Relaxed structures from a DFT study of one He atom in amorphous ZrSiO4

They can include metastable forms, forms that only their symmetry keeps from distorting, and reference structures, such as a clean host or a free molecule. Many lattices were held, and may come from another functional. Learned potentials proposed many of the starting structures, and made any amorphous part.

A cell of the film with one added He (1 He, 72 O, 18 Si and 18 Zr atoms), relaxed in r2SCAN+rVV10:
109
Lattice="10.8465 -0.001 -0.0939 0.0028 11.5066 -0.1715 -0.0939 -0.1767 11.2405" pbc="T T T"
Zr 10.607 0.545 0.042
Si 5.47 2.2 0.164
O 8.98 3.4 0.168
Si 2.289 7.497 0.332
O 9.248 8.358 0.369
O 6.599 1.091 0.485
O 6.263 6.489 0.47
O 3.607 6.681 0.748
O 7.915 10.421 0.902
O 8.999 5.784 1.008
O 9.159 1.11 1.318
Si 5.071 7.049 1.375
Si 7.688 0.479 1.521
Zr 2.91 1.21 1.481
O 1.944 2.943 1.538
O 5.123 8.663 1.501
O 4.846 2.734 1.576
Si 8.866 4.212 1.579
O 1.356 7.991 1.554
Si 8.816 9.3 1.656
Zr 0.114 6.192 1.817
O 3.566 10.847 1.849
O 0.818 0.633 2.008
O 7.437 3.924 2.222
O 10.342 4.199 2.32
O 10.146 10.085 2.329
Si 4.298 9.592 2.566
O 5.09 6.243 2.811
O 8.055 8.467 2.77
O 7.25 0.524 3.064
Zr 5.533 4.045 3.055
O 1.609 5.679 3.072
O 10.417 7.432 3.075
Si 0.092 11.412 3.086
O 3.277 8.492 3.297
Zr 1.619 3.611 3.352
Zr 1.143 8.76 3.567
O 5.3 10.132 3.689
O 2.807 1.856 3.814
O 3.575 4.393 3.766
O 1.282 10.703 3.91
O 9.978 0.84 4.059
O 5.352 2.07 4.146
Zr 3.375 6.436 4.171
O 8.544 5.707 4.263
Zr 8.892 7.656 4.455
Zr 6.118 0.17 4.68
O 8.58 3.051 4.745
O 6.31 4.44 4.79
Si 3.932 2.011 4.982
O 10.482 9.04 5.049
O 0.771 3.132 5.148
Si 7.879 4.5 5.106
O 1.723 7.509 5.086
Si 9.087 1.589 5.165
O 7.572 8.769 5.384
He 3.479 9.654 5.7
O 7.888 0.665 5.8
O 4.27 0.664 5.86
O 3.997 6.52 6
O 3.894 3.223 6.063
O 9.842 6.917 6.438
O 5.926 10.511 6.382
O 9.93 1.727 6.594
Si 0.375 2.851 6.682
O 8.017 4.833 6.679
Zr 0.532 8.17 6.668
Si 6.99 9.334 6.728
O 10.64 4.189 7.248
O 1.452 2.156 7.63
Si 4.436 3.441 7.574
O 6.28 8.163 7.572
O 2.322 8.51 7.743
O 8.148 10.018 7.695
O 6.06 3.527 7.794
Zr 9.349 5.58 7.839
Zr 4.656 0.05 7.911
Zr 3.427 6.682 7.896
Zr 8.274 0.63 8.035
O 3.807 4.756 8.199
O -0.053 9.41 8.231
O 6.462 0.874 8.444
O 4.037 2.068 8.373
O 2.68 11.349 8.381
O 1.406 6.106 8.532
O 8.391 2.786 8.954
O 4.997 9.986 8.984
Si 5.705 8.541 9.074
Si 6.911 3.647 9.152
O 9.198 7.233 9.165
O 4.673 7.325 9.311
Zr 1.71 9.825 9.281
Zr 2.239 1.836 9.435
O 7.592 5.118 9.396
Zr 9.192 9.282 9.524
O 10.342 4.628 9.731
Si 1.134 5.08 9.749
O 9.024 -0.061 9.767
O 10.748 1.995 9.945
Si 9.645 3.152 10.018
O 2.006 3.78 9.974
O 7.045 8.505 10.023
O 6.048 3.151 10.429
O 2.444 8.459 10.508
O 0.008 9.953 10.661
Zr 7.851 6.689 10.779
O 1.717 0.398 10.914
O 3.973 1.37 10.866
O 1.153 6.061 11.116

A cell of the film with one added He (1 He, 72 O, 18 Si and 18 Zr atoms), relaxed in r2SCAN+rVV10:
109
Lattice="10.8465 -0.001 -0.0939 0.0028 11.5066 -0.1715 -0.0939 -0.1767 11.2405" pbc="T T T"
Zr 10.604 0.557 0.041
Si 5.487 2.165 0.164
O 8.998 3.389 0.16
Si 2.28 7.526 0.341
O 9.27 8.325 0.378
O 6.596 1.037 0.486
O 6.257 6.502 0.475
O 3.602 6.749 0.796
O 7.967 10.402 0.874
O 8.99 5.771 1.006
O 9.158 1.107 1.33
Si 5.084 7.073 1.399
Si 7.697 0.448 1.519
Zr 2.916 1.207 1.476
O 1.953 2.942 1.529
O 5.162 8.683 1.539
O 4.866 2.702 1.578
Si 8.869 4.199 1.572
O 1.33 8.01 1.552
Si 8.843 9.282 1.657
Zr 0.105 6.195 1.81
O 3.576 10.85 1.859
O 0.822 0.63 2.006
O 7.44 3.906 2.215
O 10.345 4.197 2.314
O 10.164 10.07 2.339
Si 4.299 9.597 2.587
O 5.105 6.243 2.82
O 8.064 8.473 2.778
O 1.613 5.681 3.05
O 7.247 0.464 3.06
Zr 5.536 4.032 3.052
O 10.417 7.417 3.087
Si 0.104 11.406 3.087
Zr 1.622 3.614 3.342
O 3.271 8.491 3.298
Zr 1.139 8.755 3.575
O 5.277 10.121 3.735
O 2.805 1.855 3.81
O 3.577 4.392 3.751
O 1.291 10.699 3.914
O 9.985 0.832 4.057
O 5.353 2.05 4.148
Zr 3.381 6.436 4.164
O 8.535 5.702 4.261
Zr 8.89 7.65 4.463
Zr 6.119 0.16 4.689
O 8.58 3.039 4.733
O 6.31 4.419 4.788
Si 3.929 1.996 4.981
O 0.771 3.149 5.145
Si 7.88 4.488 5.1
O 1.724 7.493 5.089
O 10.485 9.033 5.059
Si 9.092 1.581 5.161
O 7.57 8.755 5.403
O 7.896 0.653 5.797
O 4.258 0.651 5.866
O 4.017 6.534 5.987
O 3.899 3.217 6.052
O 9.843 6.908 6.435
O 5.919 10.503 6.393
O 9.934 1.729 6.588
Si 0.378 2.854 6.678
O 8.022 4.816 6.674
Zr 0.539 8.161 6.674
Si 6.983 9.326 6.742
O 10.644 4.184 7.263
O 1.458 2.147 7.612
Si 4.431 3.449 7.565
O 6.269 8.159 7.59
O 2.339 8.539 7.723
O 8.14 10.014 7.71
O 6.053 3.538 7.798
Zr 9.342 5.578 7.836
Zr 4.655 0.054 7.917
Zr 3.436 6.704 7.879
Zr 8.28 0.628 8.029
O 3.792 4.772 8.167
O -0.056 9.394 8.242
O 6.469 0.885 8.427
O 4.035 2.079 8.371
O 2.68 11.358 8.382
O 1.4 6.14 8.519
O 8.408 2.79 8.937
O 5.003 9.998 8.999
Si 6.92 3.632 9.148
Si 5.699 8.545 9.093
O 9.18 7.237 9.158
O 4.659 7.335 9.323
Zr 1.704 9.838 9.279
Zr 2.235 1.839 9.426
O 7.586 5.109 9.4
Zr 9.188 9.284 9.537
O 10.336 4.65 9.734
Si 1.129 5.104 9.732
O 9.029 -0.054 9.764
O 10.757 2.001 9.933
O 1.983 3.79 9.932
Si 9.657 3.161 10.006
O 7.039 8.502 10.04
O 6.096 3.095 10.429
O 2.437 8.48 10.509
O 0.001 9.963 10.668
Zr 7.847 6.681 10.777
O 1.715 0.402 10.909
O 3.98 1.361 10.859
He 4.165 4.531 10.943
O 1.169 6.073 11.11

A cell of the film with one added He (1 He, 72 O, 18 Si and 18 Zr atoms), relaxed in r2SCAN+rVV10:
109
Lattice="10.8465 -0.001 -0.0939 0.0028 11.5066 -0.1715 -0.0939 -0.1767 11.2405" pbc="T T T"
O 1.252 6.236 -0.104
Zr 10.639 0.533 0.07
He 5.368 10.581 0.058
Si 5.489 2.217 0.201
O 8.974 3.407 0.202
Si 2.31 7.483 0.351
O 9.252 8.386 0.375
O 6.662 1.161 0.536
O 6.276 6.486 0.497
O 3.619 6.648 0.762
O 9.013 5.794 1.035
O 7.916 10.444 0.954
O 9.207 1.115 1.356
Si 5.076 7.022 1.403
Zr 2.929 1.199 1.521
O 5.105 8.631 1.547
Si 7.729 0.509 1.566
O 4.847 2.739 1.609
O 1.95 2.928 1.569
Si 8.869 4.223 1.61
O 1.391 7.985 1.582
Si 8.821 9.308 1.676
Zr 0.136 6.18 1.839
O 3.556 10.828 1.907
O 0.843 0.611 2.04
O 7.441 3.936 2.256
O 10.346 4.201 2.348
O 10.154 10.078 2.36
Si 4.301 9.576 2.612
O 5.095 6.216 2.837
O 8.067 8.441 2.769
O 7.297 0.554 3.112
Zr 5.539 4.029 3.096
O 1.625 5.663 3.091
O 10.434 7.422 3.094
Si 0.108 11.4 3.119
Zr 1.627 3.596 3.381
O 3.293 8.485 3.37
Zr 1.159 8.747 3.602
O 5.339 10.122 3.698
O 2.811 1.835 3.834
O 3.58 4.373 3.804
O 1.292 10.687 3.948
O 10.002 0.83 4.099
O 5.355 2.039 4.17
Zr 3.384 6.416 4.202
O 8.531 5.704 4.297
Zr 8.904 7.649 4.463
Zr 6.146 0.155 4.704
O 8.604 3.045 4.764
O 6.317 4.406 4.834
Si 3.935 1.974 5.004
Si 7.888 4.484 5.139
O 1.729 7.467 5.115
O 10.505 9.017 5.073
Si 9.103 1.584 5.197
O 0.79 3.123 5.184
O 7.628 8.839 5.363
O 7.902 0.668 5.84
O 4.264 0.619 5.873
O 4.024 6.498 6.023
O 3.905 3.183 6.086
O 5.945 10.494 6.394
O 9.831 6.91 6.462
O 9.942 1.728 6.629
Si 0.39 2.846 6.718
O 8.034 4.803 6.712
Zr 0.543 8.14 6.69
Si 7.038 9.341 6.729
O 10.66 4.189 7.279
Si 4.442 3.418 7.596
O 6.371 8.131 7.554
O 1.462 2.147 7.67
O 2.348 8.502 7.738
O 8.183 10.026 7.709
O 6.064 3.523 7.824
Zr 4.665 0.025 7.916
Zr 9.357 5.572 7.868
Zr 3.43 6.658 7.906
Zr 8.287 0.633 8.074
O 3.787 4.728 8.204
O -0.028 9.389 8.247
O 4.053 2.047 8.401
O 2.695 11.341 8.417
O 6.468 0.844 8.472
O 1.404 6.105 8.555
O 4.992 9.918 8.917
O 8.391 2.784 8.993
Si 5.745 8.498 9.037
Si 6.914 3.657 9.182
O 9.219 7.224 9.195
O 4.726 7.274 9.279
Zr 1.739 9.801 9.288
O 7.599 5.126 9.421
Zr 2.265 1.832 9.471
Zr 9.223 9.276 9.537
O 9.041 -0.073 9.803
O 10.346 4.62 9.762
Si 1.136 5.074 9.771
O 10.751 1.991 9.984
O 2.012 3.778 10.002
O 7.055 8.503 10.027
Si 9.647 3.146 10.058
O 6.041 3.174 10.456
O 2.481 8.43 10.515
O 0.047 9.944 10.669
Zr 7.861 6.697 10.805
O 4.008 1.353 10.904
O 1.743 0.408 10.953

A cell of the film with one added He (1 He, 72 O, 18 Si and 18 Zr atoms), relaxed in r2SCAN+rVV10:
109
Lattice="10.8465 -0.001 -0.0939 0.0028 11.5066 -0.1715 -0.0939 -0.1767 11.2405" pbc="T T T"
Zr 10.59 0.531 0.008
Si 5.451 2.198 0.147
O 8.985 3.385 0.161
Si 2.287 7.497 0.314
O 9.209 8.389 0.336
O 6.576 1.082 0.452
O 6.255 6.484 0.462
O 3.597 6.668 0.729
O 9.004 5.788 0.978
O 7.796 10.397 0.99
O 9.131 1.052 1.277
Si 5.058 7.042 1.359
Si 7.642 0.48 1.518
Zr 2.887 1.204 1.462
O 1.931 2.939 1.528
O 1.367 7.991 1.546
O 5.098 8.656 1.478
O 4.837 2.728 1.563
Si 8.86 4.221 1.56
Si 8.772 9.288 1.65
Zr 0.123 6.184 1.804
O 3.564 10.855 1.852
O 0.794 0.626 1.975
O 7.428 3.936 2.197
O 10.335 4.202 2.305
O 10.109 10.084 2.3
Si 4.306 9.598 2.558
O 5.076 6.24 2.796
O 8.061 8.401 2.76
Zr 5.521 4.039 3.039
O 7.208 0.641 3.054
O 1.615 5.674 3.055
O 10.432 7.424 3.058
Si 0.06 11.41 3.052
Zr 1.605 3.611 3.343
O 3.288 8.516 3.316
Zr 1.145 8.759 3.557
O 5.352 10.144 3.64
O 2.771 1.853 3.811
O 3.567 4.385 3.762
O 1.246 10.705 3.885
O 9.956 0.849 4.029
O 5.311 2.095 4.147
O 8.573 5.673 4.232
Zr 3.381 6.431 4.169
He 8.502 10.39 4.22
Zr 8.9 7.612 4.449
Zr 6.092 0.207 4.662
O 8.575 3.055 4.73
O 6.307 4.452 4.767
Si 3.892 2.019 4.978
O 10.483 9.01 5.046
Si 9.072 1.594 5.147
O 0.753 3.142 5.139
Si 7.874 4.498 5.088
O 1.734 7.499 5.066
O 7.505 8.561 5.439
O 4.242 0.657 5.838
O 7.852 0.701 5.792
O 3.997 6.5 5.999
O 3.86 3.223 6.068
O 5.908 10.478 6.337
O 9.877 6.87 6.42
O 9.926 1.705 6.572
Si 0.364 2.835 6.669
O 8.001 4.84 6.659
Zr 0.551 8.138 6.654
Si 6.936 9.276 6.717
O 10.619 4.157 7.257
O 1.452 2.143 7.605
Si 4.43 3.434 7.571
O 6.181 8.159 7.595
O 2.345 8.512 7.715
O 8.118 9.982 7.65
O 6.057 3.506 7.774
Zr 9.337 5.563 7.825
Zr 4.636 0.033 7.885
Zr 3.446 6.681 7.9
Zr 8.251 0.605 8.009
O 3.826 4.755 8.212
O -0.052 9.385 8.202
O 6.443 0.848 8.415
O 4.032 2.054 8.36
O 2.663 11.349 8.353
O 1.414 6.102 8.512
O 8.377 2.773 8.944
O 4.96 10.002 9.004
Si 6.9 3.638 9.137
O 9.179 7.219 9.142
Si 5.662 8.553 9.107
Zr 1.706 9.822 9.258
Zr 2.23 1.828 9.417
O 7.577 5.109 9.384
O 4.638 7.334 9.364
Zr 9.186 9.263 9.481
O 8.996 -0.092 9.742
O 10.334 4.624 9.722
Si 1.127 5.078 9.73
O 10.733 1.981 9.915
Si 9.636 3.145 10.002
O 1.992 3.774 9.955
O 7.028 8.511 10.013
O 6.029 3.146 10.41
O 2.43 8.465 10.495
O -0.002 9.944 10.623
Zr 7.835 6.689 10.762
O 1.707 0.385 10.89
O 3.948 1.376 10.854
O 1.145 6.066 11.094

A cell of the film (72 O, 18 Si and 18 Zr atoms), relaxed in r2SCAN+rVV10:
108
Lattice="10.8465 -0.001 -0.0939 0.0028 11.5066 -0.1715 -0.0939 -0.1767 11.2405" pbc="T T T"
Zr 10.61 0.54 0.039
Si 5.471 2.204 0.168
O 8.989 3.396 0.174
Si 2.296 7.493 0.331
O 9.243 8.366 0.367
O 6.597 1.093 0.489
O 6.269 6.49 0.475
O 3.612 6.674 0.748
O 7.886 10.413 0.923
O 9.007 5.785 1.006
O 9.158 1.091 1.312
Si 5.074 7.048 1.377
Si 7.681 0.477 1.526
Zr 2.909 1.212 1.486
O 1.945 2.946 1.542
O 5.116 8.662 1.496
O 4.849 2.739 1.58
Si 8.87 4.215 1.582
O 1.369 7.992 1.556
Si 8.807 9.299 1.658
Zr 0.121 6.191 1.82
O 3.579 10.857 1.863
O 0.817 0.634 2.005
O 7.44 3.93 2.224
O 10.345 4.202 2.325
O 10.138 10.088 2.325
Si 4.308 9.595 2.571
O 5.093 6.246 2.814
O 8.058 8.455 2.773
O 7.252 0.542 3.072
Zr 5.534 4.044 3.062
O 1.615 5.68 3.075
O 10.425 7.435 3.073
Si 0.086 11.414 3.081
O 3.285 8.505 3.313
Zr 1.622 3.613 3.356
Zr 1.149 8.765 3.567
O 5.329 10.12 3.684
O 2.806 1.855 3.812
O 3.578 4.394 3.771
O 1.277 10.708 3.906
O 9.975 0.843 4.056
O 5.349 2.065 4.154
Zr 3.381 6.438 4.175
O 8.552 5.702 4.265
Zr 8.9 7.651 4.456
Zr 6.119 0.168 4.682
O 8.579 3.05 4.754
O 6.313 4.44 4.796
Si 3.928 2 4.984
O 10.487 9.04 5.048
Si 7.882 4.501 5.112
O 1.73 7.509 5.083
Si 9.085 1.585 5.167
O 0.774 3.128 5.151
O 7.576 8.753 5.391
O 7.888 0.657 5.803
O 4.255 0.644 5.854
O 4.001 6.514 6.003
O 3.894 3.21 6.067
O 9.859 6.913 6.438
O 5.918 10.495 6.378
O 9.932 1.719 6.595
Si 0.377 2.844 6.684
O 8.019 4.841 6.683
Zr 0.544 8.173 6.663
Si 6.987 9.325 6.729
O 10.641 4.181 7.251
O 1.454 2.15 7.631
Si 4.441 3.434 7.575
O 6.276 8.156 7.575
O 2.34 8.519 7.726
O 8.146 10.012 7.694
O 6.066 3.52 7.794
Zr 9.358 5.58 7.839
Zr 4.654 0.04 7.907
Zr 3.434 6.68 7.898
Zr 8.277 0.624 8.035
O 3.815 4.753 8.198
O -0.045 9.405 8.229
O 6.464 0.864 8.434
O 4.042 2.061 8.374
O 2.682 11.348 8.384
O 1.415 6.105 8.535
O 8.394 2.781 8.959
O 4.997 9.982 8.987
Si 5.707 8.537 9.078
Si 6.915 3.646 9.153
O 9.205 7.229 9.167
O 4.676 7.321 9.319
Zr 1.716 9.823 9.28
Zr 2.245 1.832 9.438
O 7.596 5.115 9.399
Zr 9.198 9.277 9.52
O 10.347 4.625 9.733
O 9.024 -0.07 9.769
Si 1.139 5.077 9.751
O 10.751 1.991 9.944
Si 9.649 3.149 10.021
O 2.011 3.778 9.975
O 7.049 8.502 10.021
O 6.05 3.15 10.429
O 2.447 8.45 10.501
O 0.014 9.948 10.657
Zr 7.854 6.688 10.779
O 1.722 0.395 10.915
O 3.973 1.376 10.872
O 1.157 6.059 11.118

A cell of the film (72 O, 18 Si and 18 Zr atoms), relaxed in r2SCAN+rVV10:
108
Lattice="10.8453 0.2097 0.1719 0.2125 11.2093 -0.0007 0.1742 0.0019 11.5786" pbc="T T T"
O 3.634 1.147 0.205
Zr 3.887 7.872 0.247
O 3.184 9.703 0.401
O 1.195 0.584 0.622
O 9.45 0.924 0.588
Zr 10.333 5.321 0.815
Si 2.914 11.239 0.867
Zr 7.111 10.059 0.978
O 5.986 8.454 1.146
O 6.781 0.918 1.219
O 10.14 7.307 1.237
O 10.862 9.942 1.336
Si 10.662 0.348 1.495
O 1.21 4.88 1.487
O 7.84 5.419 1.683
Zr 6.144 6.589 1.92
O 5.056 2.539 1.95
O 4.069 6.925 2.049
Si 10.16 8.677 2.047
O 8.632 9.177 2.432
O 3.115 11.128 2.479
O 9.911 4.532 2.788
O 10.46 0.893 3.004
Si 8.316 4.562 2.99
Zr 6.372 1.309 3.108
Si 4.424 3.474 3.106
O 6.501 10.486 3.125
O 7.554 3.137 3.207
O 2.842 3.366 3.248
O 5.125 4.956 3.168
Zr 1.137 4.374 3.401
O 11 8.508 3.446
O 3.631 8.764 3.816
Si 3.153 10.277 3.836
O 6.162 7.469 3.944
Zr 4.084 6.87 4.169
O 7.943 0.753 4.356
O 5.179 2.66 4.404
O 7.88 5.315 4.377
O 2.327 5.78 4.364
Zr 8.002 9.889 4.392
O 1.655 10.2 4.523
O 0.135 2.898 4.563
Si 0.408 9.174 4.613
O 4.13 11.249 4.721
Zr 9.846 1.357 4.87
O 10.003 10.396 5.083
Zr 6.652 3.829 5.224
O 10.661 5.836 5.353
O 8.813 7.974 5.357
O 8.549 2.984 5.717
O 5.613 5.446 5.731
Zr 6.944 6.962 5.801
O 0.476 8.006 5.778
Si 3.555 0.563 6.19
O 2.459 1.768 6.192
Si 9.9 7.083 6.217
O 3.499 7.218 6.17
O 7.192 9.966 6.17
Zr 10.083 4.066 6.36
Zr 1.746 6.256 6.357
O 1.409 4.146 6.646
O 4.869 1.165 6.9
O 8.602 6.019 6.867
O 3.166 10.488 6.95
O 10.482 1.629 6.953
Si 2.245 2.928 7.319
O 6.353 3.291 7.256
O 5.958 7.701 7.277
O 7.731 0.852 7.684
O 10.671 6.78 7.737
Si 7.478 10.505 7.676
Si 5.071 2.455 7.857
O 3.714 3.337 7.864
O 9.353 3.867 8.247
O 2.413 6.122 8.239
Zr 4.276 7.263 8.219
Si 0.219 1.192 8.288
O 8.717 9.724 8.374
Si 2.571 10.228 8.436
O 1.355 2.34 8.537
O 6.106 10.3 8.479
O 2.47 8.625 8.59
O 1.139 10.972 8.562
Zr 7.814 2.532 8.677
Zr 9.008 5.811 9.056
O 4.963 5.691 9.16
O 5.695 2.003 9.267
O 3.718 10.823 9.435
O 9.876 1.63 9.577
Zr 1.171 7.14 9.562
O 8.317 7.529 9.64
O 7.357 4.799 9.733
Si 9.076 8.969 9.776
Si 5.171 10.125 9.763
O 4.88 8.508 9.914
O 10.671 8.778 9.879
O 10.613 5.893 10.337
Si 5.858 5.128 10.38
O 7.79 2.188 10.698
O 2.485 7.044 11.013
O 5.938 10.768 11.033
Si 9.374 2.102 11.114
O 5.334 3.81 11.124
O 8.539 9.71 11.1
Zr 5.597 1.876 11.456
O 5.783 6.289 11.533
O 9.938 3.514 11.59

A cell of the film with one added He (1 He, 72 O, 18 Si and 18 Zr atoms), relaxed in r2SCAN+rVV10:
109
Lattice="10.8453 0.2097 0.1719 0.2125 11.2093 -0.0007 0.1742 0.0019 11.5786" pbc="T T T"
O 3.63 1.147 0.203
Zr 3.886 7.87 0.251
O 3.183 9.702 0.404
O 1.192 0.585 0.621
O 9.446 0.923 0.592
Zr 10.328 5.319 0.821
Si 2.911 11.24 0.867
Zr 7.11 10.055 0.981
O 6.779 0.913 1.221
O 10.136 7.306 1.238
O 5.986 8.449 1.151
O 10.861 9.942 1.338
Si 10.66 0.347 1.498
O 1.204 4.885 1.495
O 7.841 5.416 1.687
Zr 6.143 6.583 1.922
O 5.054 2.533 1.952
O 4.069 6.918 2.05
Si 10.159 8.676 2.049
O 8.631 9.176 2.435
O 3.108 11.13 2.48
O 9.91 4.524 2.793
O 10.459 0.891 3.008
Si 8.314 4.556 2.994
Zr 6.369 1.303 3.11
Si 4.422 3.469 3.108
O 6.498 10.481 3.127
O 7.551 3.132 3.21
O 2.84 3.361 3.247
O 5.124 4.951 3.173
Zr 1.136 4.37 3.406
O 11 8.506 3.448
O 3.619 8.76 3.81
Si 3.146 10.275 3.835
O 6.158 7.464 3.948
Zr 4.081 6.868 4.17
O 7.942 0.748 4.358
O 5.177 2.654 4.406
O 7.88 5.308 4.381
O 2.327 5.775 4.368
Zr 8 9.885 4.395
O 1.649 10.201 4.526
O 0.134 2.894 4.569
Si 0.405 9.171 4.615
O 4.127 11.24 4.722
Zr 9.844 1.352 4.874
O 10 10.391 5.084
Zr 6.65 3.822 5.227
O 10.661 5.834 5.355
O 8.811 7.97 5.36
O 8.547 2.978 5.72
O 5.614 5.438 5.739
Zr 6.943 6.955 5.804
O 0.474 8.003 5.78
Si 3.551 0.558 6.19
O 2.459 1.765 6.187
Si 9.9 7.081 6.22
O 3.498 7.215 6.171
O 7.191 9.964 6.174
Zr 10.08 4.064 6.361
Zr 1.746 6.253 6.36
O 1.406 4.142 6.652
O 4.866 1.154 6.903
O 8.603 6.014 6.87
O 10.48 1.615 6.954
O 3.157 10.486 6.951
Si 2.244 2.921 7.318
O 6.351 3.28 7.258
O 5.958 7.696 7.28
O 7.732 0.845 7.691
O 10.672 6.778 7.74
Si 7.478 10.499 7.68
Si 5.069 2.445 7.86
O 3.713 3.329 7.864
O 9.354 3.862 8.249
O 2.413 6.118 8.242
Zr 4.276 7.257 8.222
Si 0.216 1.182 8.29
O 8.717 9.714 8.375
Si 2.568 10.223 8.439
O 1.356 2.328 8.534
O 6.108 10.293 8.484
O 2.47 8.62 8.592
O 1.134 10.962 8.57
Zr 7.814 2.528 8.679
Zr 9.011 5.807 9.059
O 4.962 5.685 9.164
O 5.693 1.994 9.271
O 3.718 10.817 9.435
O 9.876 1.626 9.58
Zr 1.171 7.136 9.566
O 8.317 7.523 9.645
O 7.358 4.796 9.732
Si 9.075 8.963 9.779
Si 5.17 10.12 9.766
O 4.879 8.502 9.917
O 10.67 8.773 9.884
O 10.614 5.89 10.341
Si 5.861 5.124 10.382
He 2.548 4.037 10.521
O 7.791 2.186 10.701
O 2.484 7.044 11.018
O 5.934 10.762 11.038
Si 9.375 2.1 11.116
O 5.345 3.805 11.129
O 8.536 9.707 11.101
Zr 5.597 1.871 11.458
O 5.783 6.286 11.535
O 9.94 3.511 11.592

A cell of the film with one added He (1 He, 72 O, 18 Si and 18 Zr atoms), relaxed in r2SCAN+rVV10:
109
Lattice="10.8453 0.2097 0.1719 0.2125 11.2093 -0.0007 0.1742 0.0019 11.5786" pbc="T T T"
O 3.631 1.145 0.213
Zr 3.917 7.864 0.246
O 3.203 9.695 0.395
O 1.193 0.562 0.616
O 9.45 0.919 0.587
Zr 10.311 5.32 0.824
Si 2.915 11.227 0.865
Zr 7.112 10.077 0.965
O 5.994 8.466 1.136
O 6.78 0.929 1.214
O 10.123 7.308 1.249
O 10.851 9.935 1.358
Si 10.66 0.343 1.499
O 1.196 4.898 1.49
O 7.865 5.414 1.675
He 1.839 7.732 1.794
O 5.055 2.546 1.948
Zr 6.182 6.614 1.926
O 4.131 6.895 2.049
Si 10.124 8.678 2.059
O 8.595 9.178 2.421
O 3.102 11.11 2.478
O 9.915 4.518 2.799
O 10.457 0.894 3.007
Si 8.319 4.559 2.993
Zr 6.37 1.313 3.106
Si 4.429 3.475 3.11
O 6.491 10.495 3.123
O 7.55 3.14 3.208
O 2.846 3.377 3.242
O 5.154 4.944 3.204
Zr 1.139 4.378 3.402
O 10.913 8.513 3.485
O 3.625 8.742 3.798
Si 3.145 10.256 3.833
O 6.181 7.489 3.956
Zr 4.111 6.855 4.181
O 7.938 0.755 4.353
O 5.175 2.648 4.406
O 7.877 5.326 4.37
O 2.332 5.791 4.356
Zr 7.99 9.895 4.394
O 1.645 10.18 4.516
O 0.139 2.901 4.567
Si 0.381 9.181 4.634
O 4.119 11.228 4.72
Zr 9.839 1.365 4.872
O 9.99 10.415 5.113
Zr 6.639 3.845 5.213
O 10.66 5.846 5.354
O 8.81 7.986 5.38
O 8.543 2.996 5.708
O 5.608 5.466 5.738
Zr 6.948 6.977 5.821
O 0.47 8.013 5.797
Si 3.547 0.559 6.184
O 2.457 1.769 6.179
Si 9.9 7.088 6.229
O 3.504 7.22 6.17
O 7.179 9.97 6.17
Zr 10.08 4.073 6.356
Zr 1.749 6.262 6.35
O 1.41 4.15 6.637
O 4.861 1.158 6.896
O 8.602 6.019 6.872
O 3.152 10.49 6.949
O 10.478 1.632 6.951
O 6.35 3.288 7.243
Si 2.244 2.929 7.307
O 5.955 7.713 7.291
O 7.735 0.851 7.684
O 10.674 6.772 7.745
Si 7.477 10.506 7.675
Si 5.069 2.453 7.848
O 3.714 3.339 7.85
O 9.356 3.867 8.244
O 2.415 6.117 8.23
Zr 4.273 7.261 8.23
Si 0.217 1.195 8.285
O 8.715 9.715 8.366
Si 2.564 10.228 8.436
O 1.357 2.34 8.528
O 6.107 10.308 8.48
O 2.467 8.625 8.587
O 1.132 10.973 8.566
Zr 7.813 2.535 8.672
Zr 9.015 5.807 9.062
O 4.973 5.693 9.165
O 5.692 2.009 9.261
O 3.714 10.821 9.433
O 9.877 1.634 9.576
Zr 1.179 7.131 9.557
O 8.321 7.524 9.642
O 7.363 4.789 9.728
Si 9.08 8.965 9.772
Si 5.17 10.13 9.76
O 4.89 8.511 9.914
O 10.674 8.771 9.881
O 10.616 5.892 10.347
Si 5.87 5.129 10.383
O 7.788 2.183 10.693
O 2.545 7.026 10.961
O 5.936 10.779 11.028
Si 9.371 2.099 11.113
O 5.335 3.815 11.126
O 8.539 9.717 11.089
Zr 5.591 1.881 11.453
O 5.822 6.293 11.533
O 9.931 3.51 11.594
